Relaxed structures from a DFT study of these cases:
- Ti (P63/mmc)
- pseudomorphic Ti on Os(0001)

They can include metastable forms and reference structures, such as a clean host or a free molecule. Learned potentials proposed many of the starting structures, and made any amorphous part.

Whole layers (Os8Ti, net moment 1 μB), relaxed in r2SCAN+rVV10 with the first 2 atoms held:
9
Lattice="2.7307 0 0 1.3654 2.3649 0 0 0 37.1" pbc="T T F"
Os 0 0 2
Os 2.731 1.577 4.155
Os 2.73 0.001 6.297
Os 2.73 1.577 8.466
Os 2.729 0.001 10.616
Os 2.731 1.577 12.774
Os 1.373 2.361 14.915
Os 2.738 1.573 17.067
Ti 2.162 0.329 19.306

Whole layers (Os8Ti, net moment 1.3 μB), relaxed in r2SCAN+rVV10 with the first 2 atoms held:
9
Lattice="2.7307 0 0 1.3654 2.3649 0 0 0 37.1" pbc="T T F"
Os 0 0 2
Os 2.731 1.577 4.155
Os 0 0 6.3
Os 2.731 1.577 8.462
Os 0 0 10.614
Os 2.731 1.577 12.782
Os 0 0 14.909
Os 2.731 1.577 17.058
Ti 1.365 0.788 19.369

Whole layers (Os8Ti, net moment 0.1 μB), relaxed in PBEsol with the first 2 atoms held:
9
Lattice="2.7284 0 0 1.3642 2.3629 0 0 0 37.0688" pbc="T T F"
Os 0 0 1.998
Os 2.728 1.575 4.151
Os 2.727 0.001 6.294
Os 2.728 1.576 8.462
Os 2.727 0.001 10.612
Os 2.729 1.575 12.77
Os 1.375 2.357 14.912
Os 2.736 1.572 17.066
Ti 2.149 0.336 19.282

Whole layers (Os8Ti), relaxed in rev-vdW-DF2 with the first 2 atoms held:
9
Lattice="2.7462 0 0 1.3731 2.3783 0 0 0 37.3107" pbc="T T F"
Os 0 0 2.011
Os 2.746 1.585 4.178
Os 2.745 0.001 6.334
Os 2.745 1.586 8.515
Os 2.745 0.001 10.679
Os 2.747 1.585 12.85
Os 1.385 2.372 15.003
Os 2.754 1.582 17.174
Ti 2.157 0.342 19.4

Whole layers (Os8Ti, net moment 0.6 μB), relaxed in RPBE with the first 2 atoms held:
9
Lattice="2.7636 0 0 1.3818 2.3934 0 0 0 37.5471" pbc="T T F"
Os 0 0 2.024
Os 2.764 1.596 4.205
Os 2.763 0.001 6.373
Os 2.763 1.596 8.568
Os 2.762 0.001 10.742
Os 2.764 1.595 12.928
Os 1.391 2.388 15.094
Os 2.771 1.591 17.273
Ti 2.187 0.333 19.535

Whole layers (Os8Ti2, net moment 0.9 μB), relaxed in r2SCAN+rVV10 with the first 2 atoms held:
10
Lattice="2.7307 0 0 1.3654 2.3649 0 0 0 37.1" pbc="T T F"
Os 0 0 2
Os 2.731 1.577 4.155
Os 2.73 0.001 6.297
Os 2.729 1.578 8.465
Os 2.727 0.003 10.615
Os 2.729 1.578 12.775
Os 1.372 2.362 14.915
Os 2.744 1.57 17.061
Ti 2.195 0.311 19.329
Ti 0.786 1.125 21.663

Whole layers (Os8Ti2, net moment 1 μB), relaxed in r2SCAN+rVV10 with the first 2 atoms held:
10
Lattice="2.7307 0 0 1.3654 2.3649 0 0 0 37.1" pbc="T T F"
Os 0 0 2
Os 2.731 1.577 4.155
Os 2.73 0.001 6.298
Os 2.73 1.578 8.464
Os 2.727 0.003 10.614
Os 2.73 1.578 12.777
Os 1.373 2.361 14.914
Os 2.741 1.572 17.061
Ti 2.144 0.34 19.332
Ti 2.158 1.91 21.668

Whole layers (Os8Ti2), relaxed in PBEsol with the first 2 atoms held:
10
Lattice="2.7284 0 0 1.3642 2.3629 0 0 0 37.0688" pbc="T T F"
Os 0 0 1.998
Os 2.728 1.575 4.151
Os 2.728 0 6.293
Os 2.728 1.575 8.461
Os 2.725 0.001 10.611
Os 2.727 1.576 12.77
Os 1.371 2.358 14.911
Os 2.744 1.565 17.055
Ti 2.235 0.283 19.317
Ti 0.786 1.12 21.615

Whole layers (Os8Ti2), relaxed in rev-vdW-DF2 with the first 2 atoms held:
10
Lattice="2.7462 0 0 1.3731 2.3783 0 0 0 37.3107" pbc="T T F"
Os 0 0 2.011
Os 2.746 1.585 4.178
Os 2.745 0 6.333
Os 2.744 1.586 8.514
Os 2.742 0.002 10.677
Os 2.742 1.587 12.849
Os 1.378 2.375 15.002
Os 2.758 1.578 17.162
Ti 2.244 0.289 19.431
Ti 0.791 1.128 21.739

Whole layers (Os8Ti2, net moment 0.5 μB), relaxed in RPBE with the first 2 atoms held:
10
Lattice="2.7636 0 0 1.3818 2.3934 0 0 0 37.5471" pbc="T T F"
Os 0 0 2.024
Os 2.764 1.596 4.205
Os 2.763 0 6.372
Os 2.763 1.596 8.567
Os 2.76 0.002 10.742
Os 2.762 1.597 12.929
Os 1.389 2.39 15.095
Os 2.776 1.589 17.265
Ti 2.241 0.302 19.566
Ti 0.805 1.131 21.943

Whole layers (Os8Ti3, net moment 1 μB), relaxed in r2SCAN+rVV10 with the first 2 atoms held:
11
Lattice="2.7307 0 0 1.3654 2.3649 0 0 0 37.1" pbc="T T F"
Os 0 0 2
Os 2.731 1.577 4.155
Os 2.73 0 6.297
Os 2.73 1.577 8.465
Os 2.727 0.002 10.614
Os 2.729 1.577 12.775
Os 1.373 2.36 14.915
Os 2.744 1.569 17.061
Ti 2.197 0.307 19.327
Ti 0.76 1.136 21.763
Ti 2.129 1.922 24.178

Whole layers (Os8Ti3, net moment 1 μB), relaxed in r2SCAN+rVV10 with the first 2 atoms held:
11
Lattice="2.7307 0 0 1.3654 2.3649 0 0 0 37.1" pbc="T T F"
Os 0 0 2
Os 2.731 1.577 4.155
Os 2.73 0 6.298
Os 2.731 1.576 8.465
Os 2.729 0 10.614
Os 2.732 1.575 12.775
Os 1.375 2.359 14.916
Os 2.743 1.569 17.059
Ti 2.186 0.313 19.331
Ti 0.747 1.144 21.77
Ti 2.126 0.348 24.18

Whole layers (Os8Ti3, net moment 0.3 μB), relaxed in PBEsol with the first 2 atoms held:
11
Lattice="2.7284 0 0 1.3642 2.3629 0 0 0 37.0688" pbc="T T F"
Os 0 0 1.998
Os 2.728 1.575 4.151
Os 2.728 0 6.294
Os 2.728 1.575 8.461
Os 2.727 0.001 10.611
Os 2.728 1.575 12.771
Os 1.371 2.359 14.912
Os 2.739 1.569 17.052
Ti 2.201 0.304 19.329
Ti 0.692 1.176 21.77
Ti 2.11 0.357 24.11

Whole layers (Os8Ti3), relaxed in rev-vdW-DF2 with the first 2 atoms held:
11
Lattice="2.7462 0 0 1.3731 2.3783 0 0 0 37.3107" pbc="T T F"
Os 0 0 2.011
Os 2.746 1.585 4.178
Os 0 0 6.334
Os 2.747 1.585 8.514
Os 0.001 0.001 10.677
Os 2.749 1.585 12.851
Os 1.383 2.374 15.005
Os 2.759 1.58 17.16
Ti 2.218 0.308 19.449
Ti 0.725 1.172 21.896
Ti 2.137 0.357 24.24

Whole layers (Os8Ti3, net moment 0.7 μB), relaxed in RPBE with the first 2 atoms held:
11
Lattice="2.7636 0 0 1.3818 2.3934 0 0 0 37.5471" pbc="T T F"
Os 0 0 2.024
Os 2.764 1.596 4.205
Os 2.763 0.001 6.373
Os 2.763 1.596 8.567
Os 2.761 0.001 10.742
Os 2.763 1.596 12.929
Os 1.389 2.389 15.096
Os 2.773 1.59 17.263
Ti 2.223 0.312 19.572
Ti 0.744 1.166 22.059
Ti 2.161 0.347 24.519

Whole layers (Os8Ti), relaxed in r2SCAN+rVV10 with the first 2 atoms held:
9
Lattice="2.7307 0 0 1.3654 2.3649 0 0 0 37.1" pbc="T T F"
Os 0 0 2
Os 2.731 1.577 4.155
Os 2.73 0 6.294
Os 2.729 1.577 8.464
Os 2.73 0 10.628
Os 2.732 1.576 12.758
Os 1.368 2.363 14.903
Ti 2.691 1.599 17.159
Os 1.96 0.445 19.173

Whole layers (Os8Ti), relaxed in r2SCAN+rVV10 with the first 2 atoms held:
9
Lattice="2.7307 0 0 1.3654 2.3649 0 0 0 37.1" pbc="T T F"
Os 0 0 2
Os 2.731 1.577 4.155
Os 1.365 2.362 6.294
Os 2.731 1.57 8.465
Os 1.365 2.357 10.629
Os 2.731 1.569 12.759
Os 1.365 2.359 14.904
Ti 2.731 1.525 17.16
Os 1.365 1.468 19.175

Whole layers (Os8Ti), relaxed in PBEsol with the first 2 atoms held:
9
Lattice="2.7284 0 0 1.3642 2.3629 0 0 0 37.0688" pbc="T T F"
Os 0 0 1.998
Os 2.728 1.575 4.151
Os 2.727 0.001 6.291
Os 2.726 1.577 8.461
Os 2.726 0.001 10.624
Os 2.727 1.576 12.756
Os 2.728 0 14.9
Ti 2.688 1.599 17.154
Os 1.961 0.443 19.174

Whole layers (Os8Ti), relaxed in rev-vdW-DF2 with the first 2 atoms held:
9
Lattice="2.7462 0 0 1.3731 2.3783 0 0 0 37.3107" pbc="T T F"
Os 0 0 2.011
Os 2.746 1.585 4.178
Os 2.746 0 6.33
Os 2.744 1.587 8.514
Os 2.745 0 10.69
Os 2.747 1.585 12.834
Os 1.377 2.376 14.994
Ti 2.712 1.605 17.253
Os 1.976 0.444 19.281

Whole layers (Os8Ti), relaxed in RPBE with the first 2 atoms held:
9
Lattice="2.7636 0 0 1.3818 2.3934 0 0 0 37.5471" pbc="T T F"
Os 0 0 2.024
Os 2.764 1.596 4.205
Os 2.763 0 6.369
Os 2.762 1.596 8.565
Os 2.763 0 10.755
Os 2.765 1.595 12.912
Os 1.385 2.391 15.081
Ti 2.728 1.616 17.372
Os 1.987 0.448 19.417
